Relaxed surfaces of LaCu5 (P6/mmm)

Miller indices refer to the conventional cell with roughly a = 5.1 Å, c = 4.1 Å. A slab's termination, or an adsorbate's site, needn't be the most stable one. Unless it was free, the lattice is the bulk crystal's, which may come from another functional.

A (0001) slab (15 Cu and 3 La atoms), relaxed in r2SCAN with the first 9 atoms held:
18
Lattice="5.1564 0 0 -2.5782 4.4655 0 0 0 25.7693" pbc="T T F"
Cu 2.578 0 6.664
Cu -1.289 2.233 6.664
Cu 1.289 2.233 6.664
La 0 0 8.438
Cu 2.578 1.489 8.639
Cu 0 2.977 8.639
Cu 2.578 0 10.622
Cu -1.289 2.233 10.622
Cu 1.289 2.233 10.622
Cu 2.578 1.489 12.635
Cu 0 2.977 12.635
La 0 0 12.658
Cu 2.578 0 14.647
Cu -1.289 2.233 14.647
Cu 1.289 2.233 14.647
Cu 2.578 1.489 16.605
Cu 0 2.977 16.605
La 0 0 16.884

A (0001) slab with H2O added as an adsorbate (45 Cu, 2 H, 9 La and 1 O atoms), relaxed in r2SCAN with the first 27 atoms held:
57
Lattice="0 8.9311 0 -7.7345 4.4655 0 0 0 25.7693" pbc="T T F"
Cu -3.867 2.233 6.664
Cu -1.289 2.233 6.664
Cu -5.156 4.466 6.664
Cu 0 4.466 6.664
Cu -6.445 6.698 6.664
Cu -3.867 6.698 6.664
Cu -1.289 6.698 6.664
Cu -2.578 8.931 6.664
Cu -6.445 11.164 6.664
La 0 0 8.438
La -2.578 4.466 8.438
La -5.156 8.931 8.438
Cu -2.578 1.489 8.639
Cu -5.156 2.977 8.639
Cu 0 2.977 8.639
Cu -5.156 5.954 8.639
Cu 0 5.954 8.639
Cu -2.578 7.443 8.639
Cu -3.867 2.233 10.622
Cu -1.289 2.233 10.622
Cu -5.156 4.466 10.622
Cu 0 4.466 10.622
Cu -6.445 6.698 10.622
Cu -3.867 6.698 10.622
Cu -1.289 6.698 10.622
Cu -2.578 8.931 10.622
Cu -6.445 11.164 10.622
Cu -5.154 2.978 12.636
Cu 0.001 2.981 12.633
La -2.579 4.466 12.649
Cu 0.001 5.95 12.633
Cu -5.154 5.953 12.636
Cu -2.582 7.443 12.635
Cu -2.582 10.419 12.635
La 0 0 12.654
La -5.156 8.931 12.682
Cu -3.863 2.241 14.645
Cu -1.289 2.235 14.638
Cu -0.005 4.466 14.65
Cu -6.451 6.695 14.635
Cu -3.863 6.69 14.645
Cu -1.289 6.696 14.638
Cu -2.56 8.931 14.642
Cu -6.451 11.167 14.635
Cu -5.159 4.466 14.653
Cu -5.171 5.984 16.595
Cu -7.726 7.431 16.601
Cu -2.576 7.448 16.593
Cu -7.726 10.431 16.601
Cu -2.576 10.414 16.593
Cu -5.171 11.878 16.595
La -7.733 4.466 16.841
La -2.588 4.466 16.807
La -5.146 8.931 17.026
H -6.869 8.17 19.176
H -6.869 9.692 19.176
O -6.289 8.931 19.369

A (0001) slab with H2O added as an adsorbate (45 Cu, 2 H, 9 La and 1 O atoms), relaxed in r2SCAN with the first 27 atoms held:
57
Lattice="0 8.9311 0 -7.7345 4.4655 0 0 0 25.7693" pbc="T T F"
La 0 0 6.398
La -2.578 4.466 6.398
La -5.156 8.931 6.398
Cu -2.578 1.489 6.654
Cu -5.156 2.977 6.654
Cu 0 2.977 6.654
Cu -5.156 5.954 6.654
Cu 0 5.954 6.654
Cu -2.578 7.443 6.654
Cu -3.867 2.233 8.614
Cu -1.289 2.233 8.614
Cu -5.156 4.466 8.614
Cu 0 4.466 8.614
Cu -6.445 6.698 8.614
Cu -3.867 6.698 8.614
Cu -1.289 6.698 8.614
Cu -2.578 8.931 8.614
Cu -6.445 11.164 8.614
La 0 0 10.622
Cu -2.578 1.489 10.622
Cu -5.156 2.977 10.622
Cu 0 2.977 10.622
La -2.578 4.466 10.622
Cu -5.156 5.954 10.622
Cu 0 5.954 10.622
Cu -2.578 7.443 10.622
La -5.156 8.931 10.622
Cu -3.868 2.235 12.636
Cu -1.281 2.22 12.634
Cu -5.172 4.466 12.637
Cu -6.452 6.684 12.637
Cu -3.868 6.697 12.636
Cu -1.281 6.711 12.634
Cu -7.733 8.931 12.633
Cu -2.563 8.931 12.63
Cu -6.452 11.178 12.637
Cu -0.003 2.943 14.608
Cu -5.193 5.934 14.618
Cu -0.003 5.988 14.608
Cu -2.54 7.466 14.606
Cu -2.54 10.396 14.606
Cu -5.193 11.928 14.618
La -2.591 4.466 14.738
La -5.154 8.931 14.732
La -7.731 4.466 15.205
Cu -1.388 2.403 16.581
Cu -4.969 4.466 16.605
Cu -0.007 4.466 16.585
Cu -1.388 6.528 16.581
Cu -3.865 6.703 16.576
Cu -6.348 6.881 16.586
Cu -2.756 8.931 16.589
Cu -6.348 10.981 16.586
Cu -3.865 11.159 16.576
O -7.624 4.466 17.962
H -0.26 0.776 18.411
H -0.26 8.155 18.411

A (0001) slab with NH3 added as an adsorbate (45 Cu, 3 H, 9 La and 1 N atoms), relaxed in r2SCAN with the first 27 atoms held:
58
Lattice="0 8.9311 0 -7.7345 4.4655 0 0 0 25.7693" pbc="T T F"
Cu -3.867 2.233 6.664
Cu -1.289 2.233 6.664
Cu -5.156 4.466 6.664
Cu 0 4.466 6.664
Cu -6.445 6.698 6.664
Cu -3.867 6.698 6.664
Cu -1.289 6.698 6.664
Cu -2.578 8.931 6.664
Cu -6.445 11.164 6.664
La 0 0 8.438
La -2.578 4.466 8.438
La -5.156 8.931 8.438
Cu -2.578 1.489 8.639
Cu -5.156 2.977 8.639
Cu 0 2.977 8.639
Cu -5.156 5.954 8.639
Cu 0 5.954 8.639
Cu -2.578 7.443 8.639
Cu -3.867 2.233 10.622
Cu -1.289 2.233 10.622
Cu -5.156 4.466 10.622
Cu 0 4.466 10.622
Cu -6.445 6.698 10.622
Cu -3.867 6.698 10.622
Cu -1.289 6.698 10.622
Cu -2.578 8.931 10.622
Cu -6.445 11.164 10.622
Cu -2.576 1.487 12.638
Cu -5.158 2.978 12.638
Cu 0.001 2.975 12.638
La -2.578 4.466 12.634
Cu -5.158 5.953 12.638
Cu 0.001 5.956 12.638
Cu -2.576 7.444 12.638
La -5.156 8.931 12.636
La 0.001 0 12.663
Cu -3.866 2.232 14.644
Cu -1.294 2.242 14.644
Cu -5.144 4.465 14.644
Cu -6.438 6.709 14.645
Cu -3.867 6.698 14.644
Cu -1.294 6.688 14.644
Cu -7.733 8.93 14.644
Cu -2.59 8.931 14.645
Cu -6.438 11.152 14.645
Cu -2.571 1.485 16.607
Cu -5.16 2.981 16.606
Cu -5.162 5.95 16.606
Cu -7.733 7.434 16.607
Cu -2.572 7.445 16.606
Cu -7.733 10.424 16.606
La -2.577 4.465 16.782
La -5.155 8.931 16.794
La -7.734 13.394 16.94
N -0.027 8.935 19.605
H -0.587 0.779 19.944
H -6.825 4.568 19.979
H -0.426 8.075 19.965

A (0001) slab with NH3 added as an adsorbate (45 Cu, 3 H, 9 La and 1 N atoms), relaxed in r2SCAN with the first 27 atoms held:
58
Lattice="0 8.9311 0 -7.7345 4.4655 0 0 0 25.7693" pbc="T T F"
La 0 0 6.398
La -2.578 4.466 6.398
La -5.156 8.931 6.398
Cu -2.578 1.489 6.654
Cu -5.156 2.977 6.654
Cu 0 2.977 6.654
Cu -5.156 5.954 6.654
Cu 0 5.954 6.654
Cu -2.578 7.443 6.654
Cu -3.867 2.233 8.614
Cu -1.289 2.233 8.614
Cu -5.156 4.466 8.614
Cu 0 4.466 8.614
Cu -6.445 6.698 8.614
Cu -3.867 6.698 8.614
Cu -1.289 6.698 8.614
Cu -2.578 8.931 8.614
Cu -6.445 11.164 8.614
La 0 0 10.622
Cu -2.578 1.489 10.622
Cu -5.156 2.977 10.622
Cu 0 2.977 10.622
La -2.578 4.466 10.622
Cu -5.156 5.954 10.622
Cu 0 5.954 10.622
Cu -2.578 7.443 10.622
La -5.156 8.931 10.622
Cu -5.16 4.466 12.627
Cu -6.446 6.698 12.629
Cu -7.731 8.931 12.627
Cu -2.579 8.931 12.634
Cu -6.446 11.164 12.629
Cu -1.293 2.222 12.651
Cu -3.864 6.709 12.651
Cu -1.293 6.709 12.651
Cu -3.864 11.153 12.651
Cu -5.178 5.945 14.606
Cu -7.712 7.452 14.606
Cu -7.712 10.41 14.606
Cu -5.178 11.917 14.606
Cu -2.58 7.498 14.661
Cu -2.58 10.364 14.661
La -2.578 4.466 14.787
La -5.143 8.931 14.85
La -0.011 8.931 14.839
Cu -3.861 2.311 16.573
Cu -1.299 2.314 16.572
Cu -5.161 4.466 16.598
Cu -0.001 4.466 16.597
Cu -3.861 6.62 16.573
Cu -1.299 6.617 16.572
Cu -6.449 6.693 16.593
Cu -6.449 11.169 16.593
Cu -2.568 8.931 16.747
N -2.448 8.931 18.818
H -1.471 8.931 19.093
H -2.883 8.108 19.22
H -2.883 9.754 19.22
